Relaxed structures: Fd-3m LaPt2(100) on F-43m InP(100)

5 cells of LaPt2(100) on 8 of InP(100), with [031] along [001]; the film is strained by −4.6% and −4.6% in the plane and +5.9% along its normal. The learned potential PET-MAD placed the film on the substrate, for up to three pairs of terminations. DFT then relaxed up to 6 Å on each side of the interface, with the rest of the substrate held and the rest of the film rigid, and the same atoms of each slab alone.

The interface (64 In, 30 La, 64 P and 60 Pt atoms), relaxed in r2SCAN+rVV10:
218
Lattice="8.3241 8.3241 0 -8.3241 8.3241 0 0 0 48" pbc="T T F"
In -0.001 0.005 6.654
In -4.163 4.167 6.654
In 4.161 4.167 6.654
In -0.001 8.329 6.654
P 0.001 2.387 6.862
P 0.001 5.946 6.859
P -4.161 6.549 6.862
P 4.163 6.549 6.862
P -4.161 10.108 6.859
P 4.163 10.108 6.859
P 0.001 10.711 6.862
P 0.001 14.27 6.859
In -2.08 6.242 8.414
In 2.078 6.242 8.415
In -6.242 10.404 8.414
In -2.084 10.405 8.415
In 2.082 10.404 8.414
In 6.24 10.405 8.415
In -2.08 14.566 8.414
In 2.078 14.567 8.415
P -2.088 4.161 9.903
P 2.088 4.16 9.903
P -6.25 8.323 9.903
P -2.074 8.322 9.903
P 2.074 8.323 9.903
P 6.25 8.322 9.903
P -2.088 12.485 9.903
P 2.088 12.485 9.903
In 0 0 11.366
In -4.162 4.162 11.366
In 0 4.162 11.366
In 4.162 4.162 11.366
In -4.162 8.324 11.366
In 0 8.324 11.366
In 4.162 8.324 11.366
In 0 12.486 11.366
P 0 2.081 12.838
P -4.162 6.243 12.838
P 0 6.243 12.838
P 4.162 6.243 12.838
P -4.162 10.405 12.838
P 0 10.405 12.838
P 4.162 10.405 12.838
P 0 14.567 12.838
In -2.081 2.081 14.309
In 2.081 2.081 14.309
In -6.243 6.243 14.309
In -2.081 6.243 14.309
In 2.081 6.243 14.309
In 6.243 6.243 14.309
In -2.081 10.405 14.309
In 2.081 10.405 14.309
P -2.081 4.162 15.781
P 2.081 4.162 15.781
P -6.243 8.324 15.781
P -2.081 8.324 15.781
P 2.081 8.324 15.781
P 6.243 8.324 15.781
P -2.081 12.486 15.781
P 2.081 12.486 15.781
In 0 0 17.252
In -4.162 4.162 17.252
In 0 4.162 17.252
In 4.162 4.162 17.252
In -4.162 8.324 17.252
In 0 8.324 17.252
In 4.162 8.324 17.252
In 0 12.486 17.252
P 0 2.081 18.724
P -4.162 6.243 18.724
P 0 6.243 18.724
P 4.162 6.243 18.724
P -4.162 10.405 18.724
P 0 10.405 18.724
P 4.162 10.405 18.724
P 0 14.567 18.724
In -2.081 2.081 20.195
In 2.081 2.081 20.195
In -6.243 6.243 20.195
In -2.081 6.243 20.195
In 2.081 6.243 20.195
In 6.243 6.243 20.195
In -2.081 10.405 20.195
In 2.081 10.405 20.195
P -2.081 4.162 21.667
P 2.081 4.162 21.667
P -6.243 8.324 21.667
P -2.081 8.324 21.667
P 2.081 8.324 21.667
P 6.243 8.324 21.667
P -2.081 12.486 21.667
P 2.081 12.486 21.667
In 0 0 23.138
In -4.162 4.162 23.138
In 0 4.162 23.138
In 4.162 4.162 23.138
In -4.162 8.324 23.138
In 0 8.324 23.138
In 4.162 8.324 23.138
In 0 12.486 23.138
P -0.094 2.072 24.607
P -4.089 6.239 24.646
P 0.083 6.218 24.636
P 4.14 6.224 24.582
P -4.171 10.404 24.577
P -0.029 10.427 24.597
P 4.062 10.423 24.592
P 0.048 14.565 24.608
In 2.047 2.122 25.966
In -2.084 14.525 25.977
In -6.193 6.234 26.099
In -1.974 6.168 26.141
In -2.106 10.426 26.058
In 2.002 10.508 26.127
In 6.1 10.473 26.058
In 2.151 6.12 26.182
P 6.141 8.27 27.49
P -6.06 8.416 27.548
P -1.498 8.41 27.504
P 2.176 8.351 27.484
P -2.34 12.506 27.573
P 2.062 4.016 27.69
P 2.114 12.508 27.739
P -2.177 4.093 27.795
La -0.1 1.445 28.741
In 4.037 9.274 28.945
In -2.879 7.159 29.132
In -0.221 12.335 29.052
In -0.012 4.762 29.206
La -4.268 10.816 29.249
La -6.244 6.459 29.562
La 5.696 6.324 29.683
La 0.526 8.505 29.759
La -3.078 3.992 30.793
Pt -6.055 8.874 31.08
Pt -1.275 6.409 31.19
Pt 7.959 8.34 31.238
Pt 5.448 9.235 31.157
Pt 3.7 4.702 31.291
Pt 1.279 5.774 31.322
Pt 2.899 10.345 31.254
Pt 0.327 11.044 31.291
Pt -2.181 11.976 31.335
Pt -4.043 7.008 31.42
La 1.332 2.874 32.01
La -1.98 9.134 32.203
La -0.069 14.014 32.231
La 3.27 7.572 32.282
Pt -1.398 2.149 33.103
Pt 2.022 12.075 33.231
Pt -0.649 4.638 33.297
Pt 5.383 5.413 33.347
Pt -3.952 11.276 33.338
Pt -5.63 6.242 33.369
Pt 0.241 7.126 33.433
Pt 6.229 7.91 33.391
Pt -4.673 8.748 33.423
Pt 1.123 9.585 33.382
La -2.713 6.417 34.134
La 4.154 10.238 34.066
La -7.547 8.397 34.178
La 2.376 5.055 34.313
La -0.955 11.598 34.337
Pt 0.314 2.905 35.273
Pt 4.459 7.106 35.339
Pt -2.19 3.693 35.399
Pt 1.986 7.954 35.386
Pt -0.551 8.723 35.403
Pt -3.026 9.573 35.382
Pt -5.521 10.439 35.398
Pt 3.589 12.89 35.418
Pt 1.089 13.694 35.359
Pt -1.367 14.577 35.418
La -0.114 5.825 36.404
La -5.109 7.49 36.404
La 6.545 9.155 36.404
La 1.55 10.82 36.404
La -3.444 12.485 36.404
Pt 1.131 1.252 37.389
Pt 1.961 3.743 37.389
Pt -3.033 5.408 37.389
Pt 2.796 6.246 37.389
Pt -2.199 7.911 37.389
Pt 3.626 8.738 37.389
Pt -1.368 10.403 37.389
Pt 4.46 11.241 37.389
Pt -0.534 12.905 37.389
Pt 0.297 15.397 37.389
La -0.951 3.33 38.604
La 5.708 6.66 38.604
La 0.714 8.325 38.604
La -4.281 9.99 38.604
La 2.379 13.319 38.604
Pt 3.618 4.58 39.391
Pt 1.147 5.401 39.401
Pt -1.376 6.244 39.391
Pt -3.847 7.066 39.401
Pt -6.371 7.909 39.391
Pt 7.806 8.731 39.401
Pt 5.283 9.574 39.391
Pt 2.812 10.396 39.401
Pt 0.288 11.239 39.391
Pt -2.183 12.06 39.401
La 1.542 2.505 41.206
La -3.452 4.17 41.206
La 3.207 7.499 41.206
La -1.787 9.164 41.206
La -0.122 14.158 41.206
Pt -1.358 2.111 41.363
Pt -0.543 4.567 41.373
Pt 5.301 5.441 41.363
Pt -5.537 6.232 41.373
Pt 0.307 7.106 41.363
Pt 6.117 7.897 41.373
Pt -4.688 8.77 41.363
Pt 1.122 9.561 41.373
Pt -3.872 11.226 41.373
Pt 1.972 12.1 41.363

The strained slab of Fd-3m LaPt2(100) alone (30 La and 60 Pt atoms), relaxed in r2SCAN+rVV10:
90
Lattice="8.3241 8.3241 0 -8.3241 8.3241 0 0 0 25.6" pbc="T T F"
La 0.477 16.144 6.564
La 4.683 9.366 6.651
La -2.942 13.63 7.037
La 0.52 8.046 7.802
Pt 6.526 7.701 8.186
La -4.648 10.062 8.284
La -0.176 2.82 8.673
Pt 2.68 9.974 8.724
La -4.288 4.45 8.789
Pt 3.547 4.522 9.014
Pt 1.172 5.543 8.998
Pt -3.929 7.326 8.957
Pt -6.621 8.036 8.954
Pt 0.158 10.795 8.958
Pt -2.22 11.896 9.006
Pt -1.501 6.263 9.071
Pt 5.403 10.091 9.153
La -0.098 13.988 9.607
La 3.533 7.417 9.815
La -1.774 9.058 10.152
Pt -5.644 6.206 10.907
Pt 1.929 12.024 10.863
Pt -0.562 4.515 11.023
Pt 6.181 7.876 10.976
Pt 0.326 7.026 11.095
Pt 1.234 9.484 11.113
Pt -3.856 11.158 11.089
Pt -2.912 13.659 11.053
Pt -1.345 2.054 11.249
Pt -4.772 8.71 11.163
La 2.303 4.752 11.797
La -2.734 6.407 11.825
La -7.586 8.497 11.79
La 4.042 10.149 11.868
La -0.895 11.655 12.034
Pt 4.464 7.057 13.037
Pt 1.117 13.714 13.016
Pt 1.987 7.851 13.105
Pt -0.522 8.682 13.115
Pt -3 9.532 13.111
Pt 3.61 12.893 13.05
Pt -1.335 14.593 13.072
Pt 0.324 2.946 13.161
Pt -2.177 3.762 13.169
Pt -5.495 10.392 13.166
La -0.11 5.812 14.121
La -5.105 7.477 14.121
La 6.549 9.142 14.121
La 1.555 10.806 14.121
La -3.44 12.471 14.121
Pt 1.135 1.238 15.107
Pt 1.965 3.73 15.106
Pt -3.029 5.395 15.106
Pt 2.8 6.233 15.107
Pt -2.195 7.898 15.107
Pt 3.63 8.725 15.106
Pt -1.364 10.389 15.106
Pt 4.465 11.227 15.107
Pt -0.53 12.892 15.107
Pt 0.301 15.384 15.106
La -0.947 3.317 16.322
La 5.713 6.647 16.322
La 0.718 8.312 16.322
La -4.276 9.976 16.322
La 2.383 13.306 16.322
Pt 3.622 4.566 17.109
Pt 1.151 5.388 17.118
Pt -1.372 6.231 17.109
Pt -3.843 7.053 17.118
Pt -6.367 7.896 17.109
Pt 7.81 8.717 17.118
Pt 5.287 9.561 17.109
Pt 2.816 10.382 17.118
Pt 0.293 11.225 17.109
Pt -2.178 12.047 17.118
La 1.546 2.491 18.924
La -3.448 4.156 18.924
La 3.211 7.486 18.924
La -1.783 9.151 18.924
La -0.118 14.145 18.924
Pt -1.354 2.098 19.081
Pt -0.539 4.554 19.091
Pt 5.306 5.427 19.081
Pt -5.533 6.218 19.091
Pt 0.311 7.092 19.081
Pt 6.121 7.883 19.091
Pt -4.683 8.757 19.081
Pt 1.126 9.548 19.091
Pt -3.868 11.213 19.091
Pt 1.976 12.087 19.081

The interface (64 In, 30 La, 64 P and 60 Pt atoms), relaxed in r2SCAN+rVV10:
218
Lattice="8.3241 8.3241 0 -8.3241 8.3241 0 0 0 48" pbc="T T F"
In -0.001 0.005 6.547
In -4.163 4.167 6.547
In 4.161 4.167 6.547
In -0.001 8.329 6.547
P 0.001 2.387 6.754
P 0.001 5.946 6.752
P -4.161 6.549 6.754
P 4.163 6.549 6.754
P -4.161 10.108 6.752
P 4.163 10.108 6.752
P 0.001 10.711 6.754
P 0.001 14.27 6.752
In -2.08 6.242 8.307
In 2.078 6.242 8.308
In -6.242 10.404 8.307
In -2.084 10.405 8.308
In 2.082 10.404 8.307
In 6.24 10.405 8.308
In -2.08 14.566 8.307
In 2.078 14.567 8.308
P -2.088 4.161 9.795
P 2.088 4.16 9.796
P -6.25 8.323 9.795
P -2.074 8.322 9.796
P 2.074 8.323 9.795
P 6.25 8.322 9.796
P -2.088 12.485 9.795
P 2.088 12.485 9.796
In 0 0 11.259
In -4.162 4.162 11.259
In 0 4.162 11.259
In 4.162 4.162 11.259
In -4.162 8.324 11.259
In 0 8.324 11.259
In 4.162 8.324 11.259
In 0 12.486 11.259
P 0 2.081 12.73
P -4.162 6.243 12.73
P 0 6.243 12.73
P 4.162 6.243 12.73
P -4.162 10.405 12.73
P 0 10.405 12.73
P 4.162 10.405 12.73
P 0 14.567 12.73
In -2.081 2.081 14.202
In 2.081 2.081 14.202
In -6.243 6.243 14.202
In -2.081 6.243 14.202
In 2.081 6.243 14.202
In 6.243 6.243 14.202
In -2.081 10.405 14.202
In 2.081 10.405 14.202
P -2.081 4.162 15.673
P 2.081 4.162 15.673
P -6.243 8.324 15.673
P -2.081 8.324 15.673
P 2.081 8.324 15.673
P 6.243 8.324 15.673
P -2.081 12.486 15.673
P 2.081 12.486 15.673
In 0 0 17.145
In -4.162 4.162 17.145
In 0 4.162 17.145
In 4.162 4.162 17.145
In -4.162 8.324 17.145
In 0 8.324 17.145
In 4.162 8.324 17.145
In 0 12.486 17.145
P 0 2.081 18.616
P -4.162 6.243 18.616
P 0 6.243 18.616
P 4.162 6.243 18.616
P -4.162 10.405 18.616
P 0 10.405 18.616
P 4.162 10.405 18.616
P 0 14.567 18.616
In -2.081 2.081 20.088
In 2.081 2.081 20.088
In -6.243 6.243 20.088
In -2.081 6.243 20.088
In 2.081 6.243 20.088
In 6.243 6.243 20.088
In -2.081 10.405 20.088
In 2.081 10.405 20.088
P -2.081 4.162 21.559
P 2.081 4.162 21.559
P -6.243 8.324 21.559
P -2.081 8.324 21.559
P 2.081 8.324 21.559
P 6.243 8.324 21.559
P -2.081 12.486 21.559
P 2.081 12.486 21.559
In 0 0 23.031
In -4.162 4.162 23.031
In 0 4.162 23.031
In 4.162 4.162 23.031
In -4.162 8.324 23.031
In 0 8.324 23.031
In 4.162 8.324 23.031
In 0 12.486 23.031
P -4.352 10.436 24.436
P 4.233 10.39 24.435
P 0.032 2.054 24.524
P 0.11 6.231 24.48
P -4.119 6.254 24.509
P -0.103 10.396 24.495
P 4.202 6.256 24.597
P 0.031 14.592 24.556
In 2.105 10.272 25.747
In -2.28 10.683 25.811
In -1.974 6.057 25.883
In -6.185 6.186 26.036
In 6.302 10.228 25.966
In 2.021 2.038 26.146
In 2.099 6.187 26.121
In 6.306 6.349 26.132
P 2.161 12.295 27.281
P -2.33 4.039 27.362
P 2.096 8.392 27.494
P 1.973 4.09 27.6
P -5.972 8.231 27.606
In -3.311 8.813 27.562
P -2.03 12.532 27.579
P 6.151 8.437 27.821
P -1.252 7.397 27.963
La -0.088 10.005 28.491
La 4.139 10.575 28.639
In -0.302 4.092 28.962
In -0.222 13.673 29.025
In 3.807 7.455 29.299
Pt -1.349 1.552 29.517
Pt -3.034 13.477 29.471
La -3.248 5.891 29.598
Pt 2.004 12.346 29.568
Pt 0.076 6.686 29.697
Pt -4.757 8.475 29.697
La -7.565 8.153 30.201
La 2.607 4.36 30.419
Pt -0.441 8.79 31.275
Pt -2.227 3.364 31.426
Pt 0.327 2.568 31.496
La -2.344 11.604 31.455
Pt 1.879 7.361 31.567
Pt -3.053 8.825 31.62
Pt 3.657 12.549 31.619
Pt -1.296 14.385 31.565
Pt 4.377 6.416 31.716
Pt -5.415 10.061 31.761
Pt 1.155 13.467 31.756
La 6.103 8.779 32.109
La 1.676 10.39 32.055
La -0.341 5.51 32.299
La -5.134 7.053 32.667
Pt 1.861 3.408 33.608
Pt -3.025 5.016 33.625
Pt 3.551 8.345 33.62
Pt -7.339 9.201 33.603
Pt -1.318 10 33.616
Pt 2.688 5.847 33.739
Pt 4.454 10.829 33.659
Pt -0.499 12.497 33.709
Pt 0.219 15.052 33.702
Pt -2.16 7.511 33.767
La 5.63 6.099 34.419
La -0.986 2.88 34.539
La 0.699 7.941 34.514
La -4.26 9.793 34.464
La 2.335 12.835 34.591
Pt 3.585 4.147 35.681
Pt 1.088 4.98 35.691
Pt -1.41 5.812 35.681
Pt -3.906 6.644 35.691
Pt -6.404 7.477 35.681
Pt 7.747 8.309 35.691
Pt 5.249 9.141 35.681
Pt 2.753 9.974 35.691
Pt 0.255 10.806 35.681
Pt -2.241 11.639 35.691
La 1.508 2.083 36.733
La -3.486 3.748 36.733
La 3.173 7.077 36.733
La -1.821 8.742 36.733
La -0.157 13.736 36.733
Pt -1.397 1.692 37.702
Pt 0.268 6.686 37.702
Pt -4.726 8.351 37.702
Pt 1.933 11.681 37.702
Pt -3.062 13.345 37.702
Pt -0.567 4.197 37.757
Pt -5.561 5.862 37.757
Pt 6.092 7.527 37.757
Pt 1.098 9.191 37.757
Pt -3.897 10.856 37.757
La 2.334 4.562 38.853
La -2.66 6.227 38.853
La -7.655 7.892 38.853
La 3.999 9.557 38.853
La -0.996 11.222 38.853
Pt 0.276 2.537 39.764
Pt -2.228 3.366 39.772
Pt 4.431 6.695 39.772
Pt 1.941 7.531 39.764
Pt -0.563 8.36 39.772
Pt -3.054 9.196 39.764
Pt -5.558 10.025 39.772
Pt 3.606 12.526 39.764
Pt 1.101 13.354 39.772
Pt -1.389 14.19 39.764
La -0.26 5.103 41.239
La -5.255 6.768 41.239
La 6.399 8.432 41.239
La 1.405 10.097 41.239
La -3.59 11.762 41.239
Pt 2.657 5.551 41.476
Pt -2.337 7.216 41.476
Pt -7.332 8.88 41.476
Pt 4.322 10.545 41.476
Pt -0.672 12.21 41.476

The strained slab of Fd-3m LaPt2(100) alone (30 La and 60 Pt atoms), relaxed in r2SCAN+rVV10:
90
Lattice="8.3241 8.3241 0 -8.3241 8.3241 0 0 0 25.6" pbc="T T F"
La -3.052 5.287 6.68
La 5.909 9.657 6.709
Pt -0.802 3.784 7.01
La 4.553 5.887 7.204
Pt 3.093 8.401 7.244
Pt -2.199 10.452 7.16
Pt 3.554 11.372 7.212
Pt -1.117 15.234 7.276
La 1.134 13.072 7.498
La -0.407 8.491 8.004
La -4.288 9.286 8.5
Pt -5.059 6.553 8.768
Pt 0.04 5.562 8.951
Pt -7.432 7.633 9.035
Pt 1.774 10.33 9.032
Pt 2.529 4.564 9.124
Pt -0.68 11.387 9.122
Pt -3.213 12.116 9.103
Pt -2.438 6.573 9.184
Pt 6.821 8.71 9.271
Pt 4.337 9.605 9.287
La 0.31 2.574 9.381
La 2.347 7.385 9.874
La 4.047 12.429 9.957
La -1.162 14.128 10.073
Pt -5.821 8.801 10.983
Pt -0.58 7.112 11.089
Pt 0.214 9.566 11.146
Pt -4.917 11.214 11.128
Pt 1.049 12.089 11.085
Pt -1.498 4.631 11.179
Pt 4.304 5.381 11.165
Pt 6.033 10.42 11.194
Pt 1.871 14.575 11.222
Pt 5.142 7.913 11.256
La -3.563 6.929 11.858
La -2.019 11.368 11.898
La 1.351 4.904 12.028
La 8.12 8.375 12.08
La 3.028 9.975 12.122
Pt 1.814 2.041 13.178
Pt -0.684 2.873 13.168
Pt -3.18 3.706 13.178
Pt 5.975 6.203 13.168
Pt 3.479 7.035 13.178
Pt 0.981 7.868 13.168
Pt -1.516 8.7 13.178
Pt -4.014 9.533 13.168
Pt 2.646 12.862 13.168
Pt 0.149 13.695 13.178
La 3.899 4.139 14.22
La -1.096 5.804 14.22
La -6.09 7.468 14.22
La 5.563 9.133 14.22
La 0.569 10.798 14.22
Pt 0.159 1.258 15.244
Pt 0.994 3.748 15.189
Pt -4.001 5.412 15.189
Pt 1.824 6.253 15.244
Pt -3.171 7.918 15.244
Pt 2.659 8.742 15.189
Pt -2.336 10.407 15.189
Pt 3.488 11.247 15.244
Pt -1.506 12.912 15.244
Pt -0.671 15.401 15.189
La -1.935 3.289 16.34
La 4.724 6.618 16.34
La -0.27 8.283 16.34
La -5.264 9.948 16.34
La 1.395 13.277 16.34
Pt 2.667 4.593 17.252
Pt 0.162 5.421 17.259
Pt -2.328 6.257 17.252
Pt -4.832 7.086 17.259
Pt -7.322 7.922 17.252
Pt 6.822 8.751 17.259
Pt 4.331 9.587 17.252
Pt 1.827 10.416 17.259
Pt -0.663 11.252 17.252
Pt -3.167 12.081 17.259
La 0.466 2.164 18.726
La 2.131 7.159 18.726
La -2.864 8.824 18.726
La 3.795 12.153 18.726
La -1.199 13.818 18.726
Pt -1.611 4.277 18.963
Pt 5.048 7.607 18.963
Pt 0.053 9.272 18.963
Pt -4.941 10.936 18.963
Pt 1.718 14.266 18.963

The interface (64 In, 30 La, 64 P and 60 Pt atoms), relaxed in r2SCAN+rVV10:
218
Lattice="8.3241 8.3241 0 -8.3241 8.3241 0 0 0 50.4" pbc="T T F"
P 0.004 6.188 7.019
P -4.158 10.35 7.019
P 4.166 10.35 7.019
P 0.004 14.512 7.019
In -1.606 6.25 8.841
In -5.768 10.411 8.841
In 2.556 10.412 8.841
In -1.606 14.574 8.841
In 1.602 6.253 8.851
In -2.56 10.415 8.851
In 5.764 10.415 8.851
In 1.603 14.577 8.851
P 2.081 4.167 10.249
P -2.081 8.329 10.249
P 6.243 8.329 10.249
P 2.081 12.491 10.249
P -2.086 4.17 10.253
P -6.248 8.332 10.253
P 2.076 8.332 10.253
P -2.086 12.494 10.253
In -0.003 0.025 11.748
In -0.002 4.137 11.744
In -4.165 4.187 11.748
In 4.159 4.187 11.748
In -4.164 8.3 11.744
In -0.003 8.349 11.748
In 4.16 8.3 11.744
In -0.002 12.461 11.744
P 0 2.081 13.212
P -4.162 6.243 13.212
P 0 6.243 13.212
P 4.162 6.243 13.212
P -4.162 10.405 13.212
P 0 10.405 13.212
P 4.162 10.405 13.212
P 0 14.567 13.212
In -2.081 2.081 14.684
In 2.081 2.081 14.684
In -6.243 6.243 14.684
In -2.081 6.243 14.684
In 2.081 6.243 14.684
In 6.243 6.243 14.684
In -2.081 10.405 14.684
In 2.081 10.405 14.684
P -2.081 4.162 16.155
P 2.081 4.162 16.155
P -6.243 8.324 16.155
P -2.081 8.324 16.155
P 2.081 8.324 16.155
P 6.243 8.324 16.155
P -2.081 12.486 16.155
P 2.081 12.486 16.155
In 0 0 17.627
In -4.162 4.162 17.627
In 0 4.162 17.627
In 4.162 4.162 17.627
In -4.162 8.324 17.627
In 0 8.324 17.627
In 4.162 8.324 17.627
In 0 12.486 17.627
P 0 2.081 19.098
P -4.162 6.243 19.098
P 0 6.243 19.098
P 4.162 6.243 19.098
P -4.162 10.405 19.098
P 0 10.405 19.098
P 4.162 10.405 19.098
P 0 14.567 19.098
In -2.081 2.081 20.57
In 2.081 2.081 20.57
In -6.243 6.243 20.57
In -2.081 6.243 20.57
In 2.081 6.243 20.57
In 6.243 6.243 20.57
In -2.081 10.405 20.57
In 2.081 10.405 20.57
P -2.081 4.162 22.041
P 2.081 4.162 22.041
P -6.243 8.324 22.041
P -2.081 8.324 22.041
P 2.081 8.324 22.041
P 6.243 8.324 22.041
P -2.081 12.486 22.041
P 2.081 12.486 22.041
In 0 0 23.513
In -4.162 4.162 23.513
In 0 4.162 23.513
In 4.162 4.162 23.513
In -4.162 8.324 23.513
In 0 8.324 23.513
In 4.162 8.324 23.513
In 0 12.486 23.513
P 0 2.081 24.984
P -4.162 6.243 24.984
P 0 6.243 24.984
P 4.162 6.243 24.984
P -4.162 10.405 24.984
P 0 10.405 24.984
P 4.162 10.405 24.984
P 0 14.567 24.984
In 2.074 6.3 26.42
In -6.224 10.152 26.378
In 6.238 10.392 26.398
In 6.226 6.235 26.48
In -2.076 6.268 26.469
In -2.048 10.474 26.542
In 2.044 10.55 26.49
In 2.092 14.496 26.511
P 2.175 4.034 27.571
P 2.037 8.408 27.85
P 6.15 8.389 27.914
P -2.151 4.084 27.982
P -2.388 12.568 28.012
P -6.06 8.217 28.068
P -1.842 8.312 28.073
P 1.781 12.562 28.163
In 0.214 3.583 29.003
In -0.046 0.073 29.285
In 3.994 8.756 29.403
In -3.858 9.097 29.5
In 3.873 11.786 29.469
In 3.616 3.875 29.62
In -0.598 13.126 29.737
In 0.412 8.85 29.776
La -1.549 6.048 30.097
La -6.092 6.454 30.777
P 0.739 1.978 31.041
Pt -2.725 11.168 30.977
P -0.425 10.972 31.202
Pt 1.396 4.36 31.285
La 6 10.279 31.378
P 1.096 6.666 31.461
Pt -0.598 15.232 31.453
Pt -3.624 4.839 31.605
P -3.397 7.505 31.736
Pt 2.697 8.334 31.773
La 4.799 6.203 31.906
La -4.866 9.996 32.621
La -0.854 8.491 32.948
Pt 0.306 5.503 33.524
Pt -4.768 6.922 33.533
Pt -7.214 7.853 33.531
Pt 6.869 8.344 33.537
Pt -0.332 11.201 33.522
Pt 2.836 4.49 33.622
Pt -2.246 5.97 33.633
Pt 4.471 9.285 33.584
Pt -2.913 12.051 33.551
Pt 2.015 10.121 33.723
La 0.326 2.522 33.89
La 3.975 12.226 34.196
La -0.67 13.897 34.261
La 2.405 7.278 34.535
Pt -5.585 8.688 35.533
Pt 6.168 10.28 35.521
Pt -1.308 4.429 35.629
Pt 4.567 5.275 35.601
Pt -0.54 6.965 35.645
Pt -4.74 11.131 35.627
Pt 2.061 14.434 35.642
Pt 5.362 7.768 35.711
Pt 0.269 9.463 35.705
Pt 1.187 11.922 35.663
La -3.398 6.698 36.34
La -1.854 11.348 36.383
La 1.537 4.749 36.509
La -0.053 16.553 36.485
La 3.264 9.855 36.562
Pt -0.514 2.752 37.633
Pt -3.01 3.584 37.643
Pt 3.649 6.914 37.643
Pt 1.151 7.746 37.633
Pt -1.345 8.579 37.643
Pt -3.844 9.411 37.633
Pt -6.34 10.243 37.643
Pt 2.816 12.741 37.633
Pt 0.319 13.573 37.643
Pt -2.179 14.405 37.633
La -0.926 5.682 38.686
La -5.92 7.347 38.686
La 5.734 9.011 38.686
La 0.739 10.676 38.686
La -4.255 12.341 38.686
Pt 0.329 1.137 39.709
Pt 1.164 3.626 39.654
Pt -3.83 5.291 39.654
Pt 1.994 6.131 39.709
Pt -3.001 7.796 39.709
Pt 2.829 8.62 39.654
Pt -2.166 10.285 39.654
Pt 3.659 11.126 39.709
Pt -1.336 12.79 39.709
Pt -0.501 15.28 39.654
La -1.765 3.167 40.806
La 4.895 6.497 40.806
La -0.1 8.161 40.806
La -5.094 9.826 40.806
La 1.565 13.156 40.806
Pt 2.837 4.471 41.717
Pt 0.333 5.3 41.724
Pt -2.158 6.136 41.717
Pt -4.662 6.965 41.724
Pt -7.152 7.801 41.717
Pt 6.992 8.629 41.724
Pt 4.502 9.465 41.717
Pt 1.997 10.294 41.724
Pt -0.493 11.13 41.717
Pt -2.997 11.959 41.724
La 0.636 2.043 43.191
La 2.301 7.037 43.191
La -2.694 8.702 43.191
La 3.965 12.032 43.191
La -1.029 13.696 43.191
Pt -1.441 4.155 43.428
Pt 5.218 7.485 43.428
Pt 0.223 9.15 43.428
Pt -4.771 10.815 43.428
Pt 1.888 14.144 43.428
